Relaxed point defects in Zn3HgSe2S2 (C2)

Each is one defect in a periodic cell, named by the atoms that it adds and removes. Nearby atoms may have rearranged, and its site needn't be the most stable one. Unless it was free, the lattice is the bulk crystal's, which may come from another functional.

S in place of one Zn atom (Hg6S13Se12Zn17, charge +1, atomic moments summing to 0.7 μB), loosely relaxed in r2SCAN:
48
Lattice="3.7731 -8.4879 5.0688 3.7731 8.4879 5.0688 -5.0276 0 10.1477" pbc="T T T"
S 0.951 1.319 2.113
S -0.714 0.288 2.781
Zn 1.421 -2.905 3.679
Zn 1.373 2.977 3.849
Se -0.366 -1.282 4.404
Hg 3.741 -0.063 5.087
Hg 3.721 5.677 5.121
Se 1.729 -4.137 5.784
Se 1.785 1.557 5.784
Zn -0.026 0.094 6.512
S 4.413 -1.481 7.102
S -1.875 1.382 7.061
S 4.438 4.179 7.081
Zn 2.516 -2.715 7.623
Zn 2.537 2.96 7.624
S 0.587 -1.486 8.109
S 0.602 4.178 8.092
Zn -1.22 -2.822 8.804
Zn 5.053 0.012 8.789
Zn -1.201 2.817 8.774
Se 3.247 1.539 9.442
Se 3.191 -4.168 9.463
Se -3.035 -1.304 9.459
Hg 1.149 -5.852 9.978
Hg 1.312 -0.092 10.144
Hg 1.022 5.592 10.116
Se -0.738 -4.156 10.808
Se 5.461 -1.318 10.811
Se -0.674 1.549 10.813
Zn -2.322 -0.117 11.442
Zn 3.656 -2.849 11.481
Zn 3.616 2.845 11.482
S 1.88 4.272 12.113
S 1.866 -1.527 12.175
Zn 0.025 -8.353 12.695
Zn 0.018 -2.817 12.682
Zn 0.004 2.994 12.677
S 4.13 1.33 13.101
S -1.844 -1.531 13.213
S -1.893 4.238 13.2
Zn 2.406 0.038 13.827
Se 0.644 1.569 14.539
Se 0.763 -4.167 14.586
Hg -1.344 -5.629 15.082
Se 2.976 -1.215 15.886
Zn 1.214 2.84 16.545
Zn 1.202 -2.785 16.585
S 1.85 1.324 18.253

Se in place of one Hg atom (Hg5S12Se13Zn18, charge +2), relaxed in r2SCAN:
48
Lattice="3.7731 -8.4879 5.0688 3.7731 8.4879 5.0688 -5.0276 0 10.1477" pbc="T T T"
S 0.662 1.384 2.064
Zn 1.311 -2.784 3.597
Zn 1.342 2.89 3.782
Se -0.477 -1.318 4.392
Se 1.917 -4.154 5.713
Se 1.772 1.537 5.767
Zn -0.024 0.007 6.423
S 4.46 -1.43 7.097
S -1.861 1.318 7.079
S 4.4 4.16 7.093
Zn 2.505 -8.409 7.608
Zn 2.461 2.955 7.628
Zn 2.602 -2.658 7.698
S 0.632 -1.517 8.083
S 0.533 4.181 8.151
Zn -1.191 -2.821 8.774
Zn 5.057 0.025 8.832
Zn -1.186 2.741 8.78
Se 3.265 -4.131 9.482
Se -3.018 -1.307 9.463
Se 3.241 1.527 9.457
Hg 1.267 -5.723 10.139
Hg 1.263 -0.102 10.143
Hg 1.267 5.615 10.14
Se -0.733 -4.131 10.799
Se 5.548 -1.307 10.824
Se -0.712 1.53 10.83
Zn 3.72 -2.822 11.508
Zn -2.526 0.026 11.455
Zn 3.716 2.744 11.504
S 1.993 4.18 12.134
S 1.895 -1.519 12.205
Zn -0.076 -2.657 12.582
Zn 0.023 -8.41 12.678
Zn 0.066 2.955 12.663
S -1.925 -1.427 13.187
S 4.387 1.315 13.204
S -1.872 4.158 13.192
Zn 2.551 0.005 13.866
Se 0.761 1.539 14.522
Se 0.603 -4.163 14.568
Se -1.249 -5.678 15.217
Hg -1.248 -0.001 15.217
Hg -1.249 5.61 15.215
Se 3.012 -1.321 15.894
Zn 1.188 2.896 16.504
Zn 1.223 -2.787 16.685
S 1.867 1.39 18.227

Se in place of one Zn atom (Hg6S12Se13Zn17, charge +2), relaxed in r2SCAN:
48
Lattice="3.7731 -8.4879 5.0688 3.7731 8.4879 5.0688 -5.0276 0 10.1477" pbc="T T T"
S 0.834 1.404 1.966
Zn 1.393 -2.875 3.664
Zn 1.346 2.888 3.78
Se -0.529 -1.361 4.401
Hg 3.78 -0.076 5.1
Se 1.786 1.522 5.744
Se 1.76 -4.097 5.76
Zn -0.035 0.079 6.462
S 4.444 -1.471 7.136
S -1.866 1.356 7.094
S 4.433 4.145 7.102
Se 2.529 -8.301 7.611
Zn 2.518 -2.683 7.609
Zn 2.518 2.917 7.606
S 0.592 -1.472 8.081
S 0.603 4.145 8.112
Zn -1.199 -2.804 8.783
Zn 5.066 0.079 8.759
Zn -1.223 2.826 8.8
Se 3.276 -4.096 9.457
Se -3.005 -1.272 9.452
Se 3.247 1.526 9.471
Hg 1.255 -0.074 10.114
Hg 1.278 -5.635 10.217
Hg 1.069 5.513 10.168
Se -0.757 -4.114 10.814
Se 5.571 -1.358 10.82
Se -0.7 1.547 10.822
Zn 3.687 2.889 11.438
Zn -2.418 -0.045 11.477
Zn 3.643 -2.872 11.553
S 1.894 -1.484 12.154
S 1.91 4.201 12.166
Zn 0.004 -8.357 12.68
Zn 0.004 -2.741 12.68
Zn 0.004 2.949 12.681
S -1.887 -1.487 13.209
S 4.189 1.413 13.243
S -1.904 4.197 13.195
Zn 2.425 -0.04 13.887
Se 0.77 -4.11 14.549
Se 0.703 1.547 14.54
Hg -1.273 -5.625 15.124
Hg -1.06 5.51 15.191
Se 3.011 -1.272 15.91
Zn 1.206 -2.802 16.583
Zn 1.23 2.826 16.559
S 1.871 1.352 18.264

Se in place of one Zn atom (Hg6S12Se13Zn17, charge +1, atomic moments summing to 0.7 μB), loosely relaxed in r2SCAN:
48
Lattice="3.7731 -8.4879 5.0688 3.7731 8.4879 5.0688 -5.0276 0 10.1477" pbc="T T T"
S 0.943 1.408 1.988
Se -0.972 0.426 2.894
Zn 1.403 -2.909 3.664
Zn 1.391 2.93 3.77
Se -0.437 -1.382 4.471
Hg 3.74 -0.071 5.097
Hg 3.753 5.67 5.115
Se 1.761 -4.138 5.762
Se 1.765 1.538 5.751
Zn -0.022 0.041 6.505
S 4.426 -1.49 7.1
S -1.864 1.352 7.073
S 4.432 4.161 7.071
Zn 2.521 -2.718 7.614
Zn 2.524 2.938 7.598
S 0.605 -1.496 8.134
S 0.599 4.16 8.081
Zn -1.214 -2.824 8.793
Zn 5.067 0.005 8.783
Zn -1.208 2.818 8.774
Se 3.238 -4.163 9.445
Se 3.259 1.534 9.434
Se -3.021 -1.302 9.45
Hg 1.193 -5.735 10.106
Hg 1.31 -0.075 10.149
Hg 1.057 5.556 10.117
Se -0.766 -4.132 10.823
Se 5.489 -1.305 10.82
Se -0.669 1.552 10.809
Zn -2.366 -0.078 11.438
Zn 3.649 2.868 11.438
Zn 3.687 -2.848 11.474
S 1.896 4.238 12.128
S 1.886 -1.525 12.162
Zn 0.015 -8.364 12.688
Zn 0.004 -2.77 12.682
Zn 0.009 2.976 12.679
S -1.879 -1.508 13.203
S 4.109 1.404 13.179
S -1.868 4.241 13.205
Zn 2.407 -0.012 13.847
Se 0.66 1.545 14.535
Se 0.764 -4.145 14.554
Hg -1.293 -5.668 15.112
Se 2.993 -1.248 15.889
Zn 1.208 2.821 16.547
Zn 1.21 -2.807 16.575
S 1.854 1.326 18.247

Hg in place of one S atom (Hg7S11Se12Zn18, charge -2), loosely relaxed in r2SCAN:
48
Lattice="3.7731 -8.4879 5.0688 3.7731 8.4879 5.0688 -5.0276 0 10.1477" pbc="T T T"
Hg 1.195 1.139 2.379
Zn 1.306 -2.721 3.648
Zn 1.214 3.177 3.731
Se -0.47 -1.053 4.181
Hg 3.604 -0.005 4.948
Hg 3.107 -6.249 5.713
Se 1.639 -3.928 5.723
Se 1.782 1.66 5.828
Zn -0.009 0.088 6.372
S 4.448 -1.465 6.986
S -1.839 1.377 7.08
S 4.427 4.197 7.115
Zn 2.518 -2.615 7.56
Zn 2.518 2.954 7.709
S 0.617 -1.388 8.092
S 0.59 4.199 8.193
Zn -1.111 -2.881 8.673
Zn 5.167 -0.027 8.665
Zn -1.225 2.823 8.871
Se -2.884 -1.354 9.278
Se 3.119 -3.947 9.533
Se 3.371 1.506 9.47
Hg 1.281 -5.748 10.087
Hg 1.372 5.818 10.076
Hg 1.382 -0.068 10.18
Se 5.492 -1.389 10.728
Se -0.725 -4.137 10.785
Se -0.637 1.461 10.825
Zn -2.315 -0.398 11.416
Zn 3.717 2.911 11.468
Zn 3.692 -2.799 11.593
S 1.878 4.201 12.06
S 1.876 -1.513 12.26
Zn 6.123 0.294 12.342
Zn -0.013 -8.318 12.643
Zn -0.05 2.992 12.637
Zn 0.16 -3.024 12.82
S -1.688 -1.73 13.245
S 4.217 1.365 13.178
S -1.85 4.337 13.236
Zn 2.425 0.05 13.909
Se 0.642 1.599 14.523
Se 0.591 -4.446 14.697
Hg -1.112 5.708 15.265
Se 3.009 -1.281 15.868
Zn 1.202 -2.888 16.471
Zn 1.218 2.851 16.566
S 1.883 1.388 18.226

Hg in place of one S atom (Hg7S11Se12Zn18, charge +1, atomic moments summing to 0.6 μB), relaxed in r2SCAN:
48
Lattice="3.7731 -8.4879 5.0688 3.7731 8.4879 5.0688 -5.0276 0 10.1477" pbc="T T T"
Hg 0.864 1.271 2.26
Zn 1.302 -2.811 3.683
Zn 1.496 3.117 4.108
Se -0.485 -1.208 4.323
Hg 3.583 -5.921 5.124
Se 1.728 -4.065 5.728
Se 1.825 1.525 5.864
Zn -0.065 0.046 6.428
S 4.419 -1.499 7.066
S -1.862 1.359 7.107
S 4.425 4.176 7.099
Zn 2.501 -2.698 7.569
Zn 2.516 2.974 7.701
S 0.596 -1.459 8.099
S 0.589 4.204 8.12
Zn 5.063 0.03 8.703
Zn -1.19 -2.819 8.752
Zn -1.249 2.894 8.775
Se 3.216 -4.132 9.442
Se -3.01 -1.271 9.418
Se 3.287 1.533 9.488
Hg 1.318 -0.076 10.125
Hg 1.275 5.655 10.117
Hg 1.231 -5.721 10.19
Se 5.516 -1.33 10.73
Se -0.746 -4.102 10.799
Se -0.677 1.583 10.796
Zn -2.084 -0.24 11.37
Zn 3.694 -2.834 11.481
Zn 3.717 2.898 11.471
S 1.904 4.218 12.131
S 1.902 -1.497 12.166
Zn -0.023 -8.343 12.626
Zn 0.048 -2.803 12.719
Zn 5.91 -0.061 12.688
Zn 0.012 2.981 12.679
S -1.852 -1.528 13.222
S 4.281 1.405 13.199
S -1.868 4.255 13.192
Zn 2.497 0.008 13.856
Se 0.715 1.558 14.501
Se 0.657 -4.217 14.576
Hg -1.22 -0.042 15.218
Hg -1.175 5.639 15.275
Se 3.028 -1.3 15.862
Zn 1.192 -2.822 16.505
Zn 1.209 2.868 16.516
S 1.818 1.325 18.133

Hg in place of one S atom (Hg7S11Se12Zn18, charge -1, atomic moments summing to 0.5 μB), relaxed in r2SCAN:
48
Lattice="3.7731 -8.4879 5.0688 3.7731 8.4879 5.0688 -5.0276 0 10.1477" pbc="T T T"
Hg 1.18 1.195 2.393
Zn 1.304 -2.718 3.668
Zn 1.382 3.128 3.969
Se -0.484 -1.053 4.188
Hg 3.699 -0.026 4.993
Hg 3.074 -6.402 5.595
Se 1.699 -3.989 5.691
Se 1.821 1.605 5.891
Zn -0.041 0.074 6.38
S 4.434 -1.498 7.002
S -1.847 1.377 7.086
S 4.428 4.22 7.109
Zn 2.51 -2.678 7.545
Zn 2.536 2.984 7.735
S 0.615 -1.422 8.078
S 0.588 4.203 8.163
Zn -1.154 -2.831 8.711
Zn 5.13 -0.03 8.658
Zn -1.257 2.873 8.842
Se -2.935 -1.295 9.359
Se 3.156 -4.055 9.484
Se 3.364 1.521 9.486
Hg 1.342 5.801 10.049
Hg 1.236 -5.762 10.11
Hg 1.412 -0.111 10.145
Se 5.47 -1.38 10.727
Se -0.732 -4.122 10.784
Se -0.558 1.527 10.784
Zn -2.157 -0.231 11.395
Zn 3.677 -2.837 11.53
Zn 3.707 2.952 11.477
S 1.879 4.26 12.07
S 1.872 -1.541 12.23
Zn 6.068 0.285 12.39
Zn -0.016 -8.321 12.638
Zn -0.014 3.005 12.652
Zn 0.103 -2.982 12.819
S -1.738 -1.635 13.214
S 4.187 1.385 13.178
S -1.849 4.312 13.229
Zn 2.435 0.015 13.888
Se 0.668 1.593 14.512
Se 0.55 -4.432 14.679
Hg -1.143 5.716 15.273
Se 3.007 -1.298 15.872
Zn 1.184 -2.901 16.455
Zn 1.208 2.875 16.549
S 1.853 1.367 18.176

Hg in place of one Se atom (Hg7S12Se11Zn18, charge -2), relaxed in r2SCAN:
48
Lattice="3.7731 -8.4879 5.0688 3.7731 8.4879 5.0688 -5.0276 0 10.1477" pbc="T T T"
S 0.758 1.235 1.899
Zn 1.566 2.8 3.377
Zn 1.248 -2.767 3.656
Se -0.53 -1.262 4.429
Hg 3.661 5.639 5.015
Hg 3.779 -0.126 5.337
Se 1.791 -4.175 5.581
Se 1.806 1.559 5.67
Zn -0.123 0.182 6.407
S -1.896 1.559 6.926
S 4.35 4.212 7.068
S 4.391 -1.709 7.271
Zn 2.543 -8.312 7.65
Zn 2.337 -2.927 7.597
Zn 2.447 2.961 7.571
S 0.555 -1.405 8.029
S 0.604 4.206 8.256
Zn -1.201 2.786 8.742
Zn -1.2 -2.787 8.868
Zn 5.088 -0.056 8.856
Hg 1.273 -4.596 9.321
Se -3.047 -1.283 9.393
Se 3.253 1.503 9.406
Hg 3.967 -4.049 9.625
Hg 1.306 -0.148 10.107
Hg 1.298 5.565 10.269
Se -0.677 1.498 10.799
Se 5.533 -1.255 10.93
Se -0.863 -4.086 10.96
Zn -2.46 -0.084 11.442
Zn 3.843 2.731 11.457
Zn 3.448 -2.816 11.691
S 2.123 4.134 12.225
S 1.796 -1.335 12.319
Zn 0.11 -8.257 12.615
Zn 0.239 2.869 12.624
Zn -0.068 -2.678 12.757
S -1.59 4.163 13.068
S 4.419 1.378 13.246
S -1.939 -1.421 13.283
Zn 2.613 0.125 13.961
Se 0.778 -4.121 14.548
Se 0.702 1.518 14.607
Hg -1.19 -5.759 15.17
Se 3.058 -1.279 15.923
Zn 1.267 -2.848 16.585
Zn 1.135 2.852 16.614
S 1.834 1.296 18.237

Hg in place of one Se atom (Hg7S12Se11Zn18, charge -4), loosely relaxed in r2SCAN:
48
Lattice="3.7731 -8.4879 5.0688 3.7731 8.4879 5.0688 -5.0276 0 10.1477" pbc="T T T"
S 0.81 1.255 1.91
Zn 1.481 2.994 3.274
Zn 1.265 -2.776 3.701
Se -0.541 -1.24 4.393
Hg 2.516 4.798 5.304
Se 1.853 -4.088 5.696
Se 1.709 1.466 5.72
Zn -0.066 -0.021 6.494
S 4.56 -1.351 7.009
S 4.422 4.193 7.169
S -1.865 1.099 7.439
Zn 2.63 -2.626 7.518
Zn 2.421 2.951 7.571
Zn 2.53 -8.147 7.679
Zn -3.78 -0.084 7.832
S 0.596 -1.566 8.095
S 0.517 4.196 8.109
Zn 5.14 0.114 8.786
Zn -1.264 -2.828 8.898
Zn -1.172 2.799 8.86
Hg 3.671 -3.871 9.354
Se 3.242 1.571 9.434
Se -3.286 -1.666 9.579
Hg 1.321 -0.133 10.052
Hg 1.264 5.527 10.067
Hg 2.018 -5.674 10.41
Se -0.587 -4.163 10.822
Se -0.679 1.417 10.835
Se 5.62 -0.957 10.878
Zn 3.472 -2.261 11.224
Zn -2.531 -0.198 11.325
Zn 3.842 2.838 11.487
S 2.082 4.211 12.128
S 1.763 -1.224 12.368
Zn 0.212 2.933 12.542
Zn -0.03 -2.706 12.632
S -1.608 4.218 12.821
S -1.915 -1.477 13.209
S 4.382 1.508 13.269
Zn 2.61 0.244 13.967
Se 0.762 -4.092 14.479
Se 0.748 1.701 14.586
Hg -1.186 -5.725 15.215
Hg -1.26 0.064 15.181
Se 3.139 -1.206 15.87
Zn 1.314 -2.725 16.452
Zn 1.27 3.033 16.6
S 1.926 1.396 18.218

Hg in place of one Se atom (Hg7S12Se11Zn18, charge +1, atomic moments summing to 0.6 μB), relaxed in r2SCAN:
48
Lattice="3.7731 -8.4879 5.0688 3.7731 8.4879 5.0688 -5.0276 0 10.1477" pbc="T T T"
S 0.658 1.314 1.989
Zn 1.631 2.555 3.619
Zn 1.29 -2.825 3.721
Se -0.52 -1.307 4.408
Se 1.768 -4.176 5.751
Se 1.734 1.529 5.775
Zn -0.132 0.008 6.446
S 4.422 -1.492 7.117
S -1.889 1.352 7.106
S 4.44 4.169 7.103
Zn 2.388 -2.484 7.302
Zn 2.509 -8.364 7.648
Zn 2.512 2.989 7.594
S 0.586 4.188 8.126
S 0.563 -1.465 8.157
Zn -1.231 -2.855 8.821
Zn 5.046 0.046 8.798
Zn -1.238 2.824 8.78
Se -3.031 -1.306 9.448
Se 3.235 1.556 9.433
Hg 3.499 -3.977 9.501
Hg 1.369 -5.699 9.98
Hg 1.263 0.001 10.167
Hg 1.247 5.62 10.198
Se -0.729 -4.159 10.817
Se 5.615 -1.262 10.81
Se -0.757 1.541 10.831
Zn -2.543 -0.033 11.471
Zn 3.693 2.805 11.504
Zn 3.845 -2.558 11.794
S 1.86 -1.48 12.166
S 1.921 4.17 12.172
Zn -0.008 -8.371 12.676
Zn -0.041 -2.756 12.66
Zn 0.02 2.937 12.671
S 4.3 1.252 13.118
S -1.927 -1.492 13.199
S -1.904 4.184 13.204
Zn 2.499 -0.005 13.881
Se 0.745 -4.119 14.529
Se 0.714 1.539 14.544
Hg -1.219 -5.723 15.165
Hg -1.252 -0.054 15.198
Hg -1.202 5.591 15.25
Se 3.004 -1.305 15.903
Zn 1.206 -2.835 16.553
Zn 1.233 2.839 16.569
S 1.841 1.331 18.256

Hg in place of one Se atom (Hg7S12Se11Zn18, charge -1, atomic moments summing to 0.5 μB), relaxed in r2SCAN:
48
Lattice="3.7731 -8.4879 5.0688 3.7731 8.4879 5.0688 -5.0276 0 10.1477" pbc="T T T"
S 0.738 1.303 1.961
Zn 1.269 -2.774 3.648
Zn 1.633 2.679 3.567
Se -0.521 -1.268 4.424
Hg 3.727 5.644 5.037
Hg 3.798 -0.193 5.269
Se 1.771 -4.159 5.595
Se 1.831 1.492 5.739
Zn -0.163 0.162 6.421
S -1.908 1.576 6.897
S 4.387 4.202 7.057
S 4.367 -1.708 7.276
Zn 2.275 -2.857 7.596
Zn 2.487 2.973 7.578
Zn 2.547 -8.273 7.693
S 0.498 -1.401 8.058
S 0.623 4.204 8.24
Zn -1.221 2.798 8.719
Zn 5.071 -0.04 8.827
Zn -1.245 -2.798 8.876
Hg 1.312 -4.701 9.195
Se -3.055 -1.246 9.402
Se 3.242 1.502 9.404
Hg 3.978 -4.02 9.672
Hg 1.275 -0.121 10.114
Hg 1.285 5.609 10.273
Se -0.703 1.517 10.786
Se -0.797 -4.133 10.897
Se 5.602 -1.204 10.923
Zn 3.796 2.749 11.441
Zn -2.491 -0.041 11.454
Zn 3.728 -2.651 11.777
S 2.05 4.141 12.208
S 1.848 -1.402 12.255
Zn 0.099 -8.241 12.598
Zn 0.169 2.868 12.634
Zn -0.044 -2.719 12.705
S -1.678 4.154 13.126
S -1.917 -1.443 13.237
S 4.369 1.357 13.215
Zn 2.576 0.075 13.93
Se 0.767 -4.123 14.543
Se 0.689 1.492 14.594
Hg -1.213 -5.742 15.172
Se 3.029 -1.288 15.927
Zn 1.241 -2.863 16.586
Zn 1.18 2.842 16.592
S 1.833 1.304 18.243

Hg in place of one Se atom (Hg7S12Se11Zn18, charge -3, atomic moments summing to 0.5 μB), relaxed in r2SCAN:
48
Lattice="3.7731 -8.4879 5.0688 3.7731 8.4879 5.0688 -5.0276 0 10.1477" pbc="T T T"
S 0.772 1.331 1.995
Zn 1.284 -2.764 3.703
Zn 1.484 2.797 3.664
Se -0.532 -1.231 4.402
Hg 2.566 4.804 5.309
Se 1.832 -4.069 5.73
Se 1.814 1.392 5.775
Zn -0.124 0.044 6.494
S 4.507 -1.383 7.045
S 4.479 4.214 7.133
S -1.914 1.277 7.281
Zn 2.486 -2.559 7.549
Zn 2.487 2.989 7.553
Zn 2.522 -8.164 7.686
Zn -3.747 -0.002 7.793
S 0.52 -1.482 8.118
S 0.551 4.252 8.115
Zn 5.123 0.111 8.781
Zn -1.215 2.852 8.816
Zn -1.293 -2.815 8.931
Hg 3.67 -3.687 9.411
Se 3.242 1.594 9.421
Se -3.279 -1.57 9.563
Hg 2.221 -5.916 9.927
Hg 1.337 -0.095 10.089
Hg 1.251 5.607 10.149
Se -0.485 -4.24 10.732
Se -0.697 1.458 10.782
Se 5.665 -0.994 10.868
Zn -2.565 -0.109 11.335
Zn 3.79 2.874 11.471
Zn 3.757 -2.41 11.619
S 2.021 4.225 12.144
S 1.812 -1.338 12.278
Zn 0.139 2.947 12.533
Zn -0.038 -2.77 12.559
S -1.736 4.148 12.874
S -1.899 -1.485 13.145
S 4.271 1.397 13.153
Zn 2.514 0.162 13.928
Se 0.74 -4.067 14.482
Se 0.734 1.697 14.555
Hg -1.145 -0.057 15.123
Hg -1.188 -5.705 15.243
Se 3.075 -1.208 15.886
Zn 1.273 -2.754 16.499
Zn 1.339 3.013 16.576
S 1.915 1.41 18.245

Zn in place of one S atom (Hg6S11Se12Zn19, charge +2), loosely relaxed in r2SCAN:
48
Lattice="3.7731 -8.4879 5.0688 3.7731 8.4879 5.0688 -5.0276 0 10.1477" pbc="T T T"
Zn 0.724 1.366 1.986
Zn 1.29 -2.842 3.694
Zn 1.426 3.192 4.087
Se -0.473 -1.25 4.352
Se 1.788 1.517 5.745
Se 1.738 -4.106 5.781
Zn -0.068 0.038 6.428
S 4.432 -1.469 7.084
S -1.857 1.351 7.114
S 4.434 4.137 7.114
Zn 2.52 -2.662 7.599
Zn 2.498 2.937 7.628
S 0.587 -1.466 8.096
S 0.603 4.188 8.119
Zn -1.181 -2.847 8.761
Zn 5.046 0.027 8.769
Zn -1.193 2.841 8.777
Se -3.026 -1.325 9.415
Se 3.167 -4.104 9.466
Se 3.251 1.529 9.46
Hg 1.292 -0.088 10.126
Hg 1.274 5.612 10.136
Hg 1.199 -5.744 10.2
Se -0.749 -4.11 10.829
Se 5.538 -1.346 10.758
Se -0.715 1.558 10.832
Zn -2.16 -0.252 11.35
Zn 3.688 -2.827 11.508
Zn 3.69 2.833 11.472
S 1.913 4.181 12.147
S 1.904 -1.479 12.175
Zn 0.006 -8.365 12.652
Zn 0.03 -2.747 12.697
Zn 5.955 -0.105 12.729
Zn 0.022 2.952 12.71
S -1.898 -1.509 13.223
S 4.326 1.38 13.197
S -1.883 4.222 13.184
Zn 2.532 0.005 13.866
Se 0.751 1.545 14.536
Se 0.768 -4.141 14.575
Hg -1.366 -5.547 15.004
Hg -1.202 -0.039 15.212
Hg -1.185 5.586 15.289
Se 3.055 -1.294 15.88
Zn 1.223 -2.768 16.574
Zn 1.228 2.837 16.557
S 1.858 1.322 18.253

Zn in place of one S atom (Hg6S11Se12Zn19, charge +4), relaxed in r2SCAN:
48
Lattice="3.7731 -8.4879 5.0688 3.7731 8.4879 5.0688 -5.0276 0 10.1477" pbc="T T T"
Zn 1.224 -2.992 3.639
Zn 1.424 3.355 4.146
Zn 1.656 -0.196 4.18
Se -0.519 -1.25 4.348
Se 1.72 -4.112 5.742
Se 1.746 1.558 5.732
Zn -0.197 0.06 6.519
S 4.412 4.106 7.013
S -1.929 1.413 7.079
S 4.408 -1.529 7.173
Zn 2.439 -2.68 7.574
Zn 2.545 3.011 7.75
S 0.592 4.185 8.033
S 0.556 -1.453 8.078
Zn -1.216 -2.829 8.71
Zn -1.21 2.842 8.736
Zn 5.054 0.048 8.812
Se -3.055 -1.333 9.327
Se 3.117 -4.072 9.448
Se 3.225 1.498 9.451
Hg 1.208 -0.053 10.098
Hg 1.143 -5.678 10.173
Hg 0.958 5.4 10.198
Se -0.771 -4.021 10.828
Se 5.563 -1.335 10.753
Se -0.77 1.583 10.792
Zn -2.04 -0.35 11.196
Zn 3.681 -2.771 11.438
Zn 3.692 2.814 11.423
S 1.926 -1.413 12.129
S 1.921 4.159 12.124
Zn -0.015 -8.332 12.632
Zn -0.035 2.991 12.623
Zn 0.191 -2.782 12.669
Zn 5.817 -0.15 12.75
S -1.961 -1.504 13.172
S 4.326 1.436 13.189
S -1.896 4.243 13.156
Zn 2.563 0.04 13.808
Se 0.825 1.661 14.437
Se 0.787 -4.118 14.575
Hg -1.411 -5.414 14.774
Hg -1.185 5.614 15.237
Hg -0.72 0.052 15.52
Se 3.023 -1.242 15.842
Zn 1.27 2.87 16.527
Zn 1.226 -2.754 16.57
S 1.824 1.322 18.194

Zn in place of one S atom (Hg6S11Se12Zn19, charge -2), relaxed in r2SCAN:
48
Lattice="3.7731 -8.4879 5.0688 3.7731 8.4879 5.0688 -5.0276 0 10.1477" pbc="T T T"
Zn 1.038 1.067 2.435
Zn 1.306 3.072 3.555
Zn 1.321 -2.742 3.659
Se -0.427 -1.023 4.151
Hg 3.639 -0.001 4.987
Se 1.659 -3.962 5.728
Se 1.788 1.664 5.785
Hg 3.275 -6.165 5.888
Zn 0.001 0.102 6.371
S 4.444 -1.468 6.999
S -1.841 1.383 7.078
S 4.429 4.194 7.108
Zn 2.514 -2.644 7.588
Zn 2.501 2.954 7.685
S 0.612 -1.397 8.085
S 0.584 4.203 8.202
Zn -1.134 -2.862 8.699
Zn 5.147 0.003 8.667
Zn -1.238 2.829 8.88
Se -2.893 -1.318 9.338
Se 3.191 -4.034 9.489
Se 3.325 1.504 9.465
Hg 1.291 -5.758 10.053
Hg 1.407 5.845 10.072
Hg 1.285 -0.028 10.183
Se 5.462 -1.422 10.684
Se -0.709 -4.148 10.784
Se -0.729 1.472 10.864
Zn -2.5 -0.329 11.538
Zn 3.715 2.899 11.458
Zn 3.667 -2.849 11.556
S 1.892 4.214 12.062
S 1.881 -1.518 12.226
Zn 6.152 0.242 12.254
Zn -0.028 2.993 12.638
Zn -0.023 -8.303 12.665
Zn 0.145 -2.992 12.803
S 4.252 1.341 13.141
S -1.813 4.356 13.21
S -1.701 -1.702 13.261
Zn 2.455 0.039 13.878
Se 0.675 1.591 14.526
Se 0.586 -4.411 14.687
Hg -1.114 5.704 15.262
Se 3.027 -1.259 15.867
Zn 1.219 -2.862 16.458
Zn 1.235 2.836 16.588
S 1.884 1.411 18.29

Zn in place of one S atom (Hg6S11Se12Zn19, charge -1, atomic moments summing to 0.6 μB), relaxed in r2SCAN:
48
Lattice="3.7731 -8.4879 5.0688 3.7731 8.4879 5.0688 -5.0276 0 10.1477" pbc="T T T"
Zn 0.976 1.063 2.462
Zn 1.335 -2.737 3.67
Zn 1.397 2.968 3.822
Se -0.418 -0.996 4.148
Hg 3.717 -0.029 5.016
Hg 3.24 -6.405 5.676
Se 1.745 -4.035 5.683
Se 1.837 1.61 5.876
Zn -0.017 0.094 6.388
S 4.444 -1.501 7.016
S -1.844 1.377 7.086
S 4.432 4.223 7.103
Zn 2.516 -2.701 7.545
Zn 2.538 2.988 7.725
S 0.62 -1.434 8.069
S 0.59 4.208 8.165
Zn -1.173 -2.803 8.735
Zn 5.122 -0.011 8.666
Zn -1.259 2.874 8.849
Se 3.214 -4.105 9.445
Se -2.944 -1.256 9.409
Se 3.337 1.52 9.491
Hg 1.366 5.842 10.013
Hg 1.257 -5.737 10.114
Hg 1.358 -0.099 10.149
Se 5.466 -1.392 10.709
Se -0.731 -4.12 10.789
Se -0.606 1.526 10.804
Zn 3.675 -2.869 11.498
Zn -2.317 -0.106 11.5
Zn 3.708 2.967 11.464
S 1.891 4.298 12.059
S 1.885 -1.548 12.213
Zn 6.005 0.273 12.361
Zn 0.013 3.016 12.633
Zn -0.018 -8.321 12.653
Zn 0.09 -2.951 12.81
S -1.745 -1.603 13.22
S 4.18 1.403 13.175
S -1.851 4.279 13.213
Zn 2.436 0.012 13.877
Se 0.684 1.602 14.512
Se 0.548 -4.413 14.672
Hg -1.142 5.693 15.239
Se 3.02 -1.291 15.871
Zn 1.198 -2.901 16.464
Zn 1.219 2.865 16.567
S 1.86 1.381 18.226

Zn in place of one Se atom (Hg6S12Se11Zn19, charge +4), relaxed in r2SCAN:
48
Lattice="3.7731 -8.4879 5.0688 3.7731 8.4879 5.0688 -5.0276 0 10.1477" pbc="T T T"
S 0.63 1.247 1.939
Zn -1.209 0.166 2.748
Zn 1.636 2.422 3.564
Zn 1.284 -2.868 3.802
Se -0.55 -1.383 4.427
Se 1.788 -4.194 5.8
Se 1.676 1.52 5.766
Zn -0.146 -0.047 6.412
S -1.89 1.319 7.11
Zn 2.342 -2.397 7.205
S 4.449 -1.538 7.194
S 4.404 4.083 7.216
Zn 2.442 2.934 7.602
S 0.536 4.135 8.105
S 0.565 -1.433 8.156
Zn -1.188 -2.853 8.743
Zn 4.977 0.213 8.818
Zn -1.257 2.809 8.795
Zn 5.517 -2.658 8.909
Se -2.961 -1.255 9.386
Se 3.164 1.591 9.49
Hg 1.183 0.038 10.147
Hg 0.853 -6.018 10.246
Hg 1.203 5.539 10.165
Se -0.762 -4.105 10.799
Se 5.506 -1.327 10.841
Se -0.812 1.572 10.874
Zn -2.536 -0.057 11.481
Zn 3.698 2.852 11.514
Zn 3.741 -2.534 11.992
S 1.81 -1.414 12.161
S 1.911 4.172 12.167
Zn -0.02 -2.729 12.671
Zn 0.14 2.845 12.681
S 4.353 1.293 13.147
S -1.959 -1.558 13.181
S -2.012 4.171 13.184
Zn 2.494 -0.001 13.872
Se 0.697 -4.185 14.443
Se 0.733 1.536 14.612
Hg -1.367 0.089 14.952
Hg -1.249 -5.73 15.195
Hg -0.765 5.635 15.537
Se 3.02 -1.31 15.872
Zn 1.249 -2.869 16.322
Zn 1.223 2.846 16.632
Zn 3.704 0.111 17.721
S 1.833 1.333 18.281
